Relaxed structures from a DFT study of Sn on Si's site in free-standing monolayer MoSi2N4

They can include metastable forms and reference structures, such as a clean host or a free molecule. Learned potentials proposed many of the starting structures, and made any amorphous part.

A slab (Mo36N144Si71Sn, charge -2), relaxed in rev-vdW-DF2:
252
Lattice="17.4158 0 0 -8.7079 15.0825 0 0 0 23" pbc="T T F"
N 1.456 0.835 7.317
N 4.353 0.838 7.332
N 7.256 0.838 7.329
N 10.16 0.838 7.329
N 13.063 0.838 7.332
N 15.96 0.835 7.317
N 0 3.357 7.317
N 2.901 3.351 7.335
N 5.804 3.351 7.33
N 8.708 3.352 7.327
N 11.612 3.351 7.33
N 14.515 3.351 7.335
N -1.451 5.865 7.332
N 1.451 5.865 7.332
N 4.353 5.864 7.33
N 7.256 5.865 7.326
N 10.16 5.865 7.326
N 13.063 5.864 7.331
N -2.902 8.379 7.329
N 0 8.378 7.33
N 2.902 8.379 7.329
N 5.805 8.379 7.328
N 8.708 8.38 7.326
N 11.611 8.379 7.328
N -4.354 10.894 7.329
N -1.451 10.893 7.329
N 1.451 10.893 7.329
N 4.354 10.894 7.329
N 7.257 10.895 7.331
N 10.159 10.894 7.33
N -5.805 13.407 7.332
N -2.903 13.407 7.33
N 0 13.407 7.329
N 2.903 13.407 7.33
N 5.805 13.407 7.332
N 8.708 13.409 7.335
Si 0 1.676 7.823
Si 5.802 1.675 7.846
Si 8.708 1.675 7.842
Si 11.614 1.675 7.846
Si 4.35 4.187 7.85
Si 7.255 4.189 7.842
Si 10.161 4.189 7.842
Si -2.9 6.701 7.847
Si 0 6.701 7.849
Si 2.9 6.701 7.846
Si 5.804 6.702 7.842
Si 8.708 6.703 7.84
Si 11.612 6.702 7.842
Si -4.353 9.217 7.842
Si -1.451 9.216 7.844
Si 1.451 9.216 7.844
Si 4.353 9.218 7.842
Si 7.257 9.219 7.842
Si 10.159 9.219 7.842
Si -5.806 11.734 7.847
Si -2.903 11.732 7.844
Si 0 11.731 7.844
Si 2.903 11.732 7.844
Si 5.806 11.734 7.847
Si -4.356 14.246 7.849
Si -1.452 14.245 7.844
Si 1.452 14.245 7.844
Si 4.356 14.246 7.849
Si 2.899 1.674 7.856
Si 14.517 1.674 7.856
Si -1.448 4.187 7.856
Si 1.448 4.187 7.856
Si 13.066 4.187 7.85
Si 8.708 11.736 7.85
Si -7.257 14.249 7.856
Si 7.257 14.249 7.856
N 0 1.676 9.548
N 2.899 1.672 9.589
N 5.803 1.675 9.583
N 8.708 1.674 9.579
N 11.613 1.675 9.583
N 14.518 1.672 9.59
N -1.446 4.188 9.589
N 1.446 4.188 9.589
N 4.351 4.188 9.586
N 7.255 4.19 9.579
N 10.161 4.19 9.579
N 13.065 4.188 9.586
N -2.901 6.701 9.583
N 0 6.703 9.586
N 2.901 6.702 9.583
N 5.805 6.702 9.579
N 8.708 6.703 9.578
N 11.611 6.702 9.58
N -4.353 9.218 9.579
N -1.451 9.218 9.582
N 1.451 9.218 9.582
N 4.353 9.218 9.579
N 7.257 9.218 9.58
N 10.158 9.218 9.58
N -5.806 11.734 9.583
N -2.902 11.731 9.582
N 0 11.731 9.582
N 2.902 11.731 9.582
N 5.806 11.734 9.583
N 8.708 11.735 9.586
N -4.354 14.245 9.586
N -1.451 14.244 9.582
N 1.451 14.244 9.582
N 4.354 14.245 9.586
N -7.255 14.25 9.589
N 7.255 14.25 9.589
Mo 0 0.033 10.833
Mo 2.9 0.002 10.84
Mo 5.805 0 10.83
Mo 8.708 -0.001 10.827
Mo 11.611 0 10.83
Mo 14.516 0.001 10.84
Mo -1.422 2.497 10.834
Mo 1.423 2.497 10.833
Mo 4.348 2.512 10.835
Mo 7.256 2.513 10.824
Mo 10.16 2.513 10.824
Mo 13.068 2.512 10.835
Mo -2.898 5.023 10.835
Mo 0 5.024 10.84
Mo 2.898 5.023 10.835
Mo 5.802 5.026 10.828
Mo 8.708 5.027 10.825
Mo 11.614 5.026 10.828
Mo -4.353 7.541 10.825
Mo -1.451 7.541 10.83
Mo 1.451 7.541 10.83
Mo 4.353 7.541 10.825
Mo 7.256 7.541 10.825
Mo 10.159 7.541 10.825
Mo -5.805 10.056 10.825
Mo -2.902 10.055 10.828
Mo 0 10.055 10.829
Mo 2.902 10.055 10.828
Mo 5.805 10.056 10.825
Mo 8.708 10.059 10.828
Mo -7.258 12.575 10.835
Mo -4.354 12.57 10.83
Mo -1.451 12.569 10.829
Mo 1.451 12.569 10.829
Mo 4.354 12.57 10.83
Mo 7.258 12.575 10.835
N 0 1.676 12.011
N 2.891 1.671 12.091
N 5.812 1.678 12.071
N 8.708 1.677 12.07
N 11.605 1.678 12.071
N 14.525 1.671 12.092
N -1.441 4.182 12.092
N 1.441 4.182 12.091
N 4.351 4.188 12.078
N 7.257 4.19 12.07
N 10.159 4.19 12.07
N 13.064 4.188 12.078
N -2.908 6.708 12.071
N 0 6.708 12.078
N 2.908 6.708 12.071
N 5.806 6.704 12.07
N 8.708 6.703 12.07
N 11.61 6.704 12.07
N -4.355 9.216 12.07
N -1.452 9.218 12.075
N 1.452 9.218 12.075
N 4.355 9.216 12.07
N 7.257 9.217 12.07
N 10.159 9.216 12.07
N -5.804 11.725 12.071
N -2.902 11.73 12.075
N 0 11.731 12.075
N 2.902 11.73 12.075
N 5.804 11.725 12.071
N 8.708 11.734 12.078
N -4.349 14.242 12.079
N -1.45 14.244 12.075
N 1.45 14.244 12.075
N 4.349 14.242 12.079
N -7.258 14.257 12.091
N 7.258 14.257 12.091
Si 2.867 1.656 13.843
Si 5.805 1.674 13.813
Si 8.708 1.675 13.812
Si 11.611 1.674 13.813
Si 14.548 1.656 13.844
Si -1.417 4.169 13.843
Si 1.417 4.169 13.843
Si 4.337 4.18 13.822
Si 7.253 4.188 13.812
Si 10.163 4.188 13.812
Si 13.079 4.18 13.822
Si -2.901 6.704 13.813
Si 0 6.695 13.827
Si 2.901 6.704 13.813
Si 5.802 6.701 13.812
Si 8.708 6.703 13.811
Si 11.613 6.7 13.812
Si -4.354 9.217 13.812
Si -1.451 9.215 13.818
Si 1.451 9.215 13.818
Si 4.354 9.217 13.812
Si 7.257 9.221 13.812
Si 10.158 9.221 13.812
Si -5.804 11.732 13.813
Si -2.904 11.732 13.818
Si 0 11.731 13.817
Si 2.904 11.732 13.818
Si 5.803 11.732 13.813
Si 8.708 11.75 13.822
Si -4.361 14.249 13.827
Si -1.453 14.245 13.818
Si 1.453 14.245 13.817
Si 4.361 14.249 13.827
Si -7.257 14.285 13.844
Si 7.257 14.285 13.844
N 4.379 0.84 14.318
N 7.263 0.839 14.323
N 10.153 0.839 14.323
N 13.036 0.84 14.318
N 2.898 3.349 14.338
N 14.517 3.349 14.339
N 5.806 3.353 14.321
N 8.708 3.353 14.32
N 11.609 3.353 14.321
N -1.466 5.886 14.318
N 1.466 5.886 14.317
N 4.356 5.865 14.321
N 7.258 5.866 14.321
N 10.158 5.866 14.321
N 13.06 5.865 14.321
N -2.907 8.384 14.323
N 0 8.384 14.327
N 2.907 8.384 14.323
N 5.807 8.378 14.32
N 8.708 8.378 14.321
N 11.609 8.378 14.32
N -4.352 10.887 14.323
N -1.451 10.893 14.326
N 1.451 10.893 14.326
N 4.351 10.887 14.323
N 7.257 10.891 14.321
N 10.158 10.891 14.322
N -5.795 13.384 14.318
N -2.898 13.404 14.327
N 0 13.406 14.326
N 2.898 13.404 14.327
N 5.794 13.384 14.318
N 8.708 13.412 14.338
N 1.575 0.767 14.477
N 15.841 0.767 14.477
N 0 3.494 14.476
Sn 0 1.677 15.683
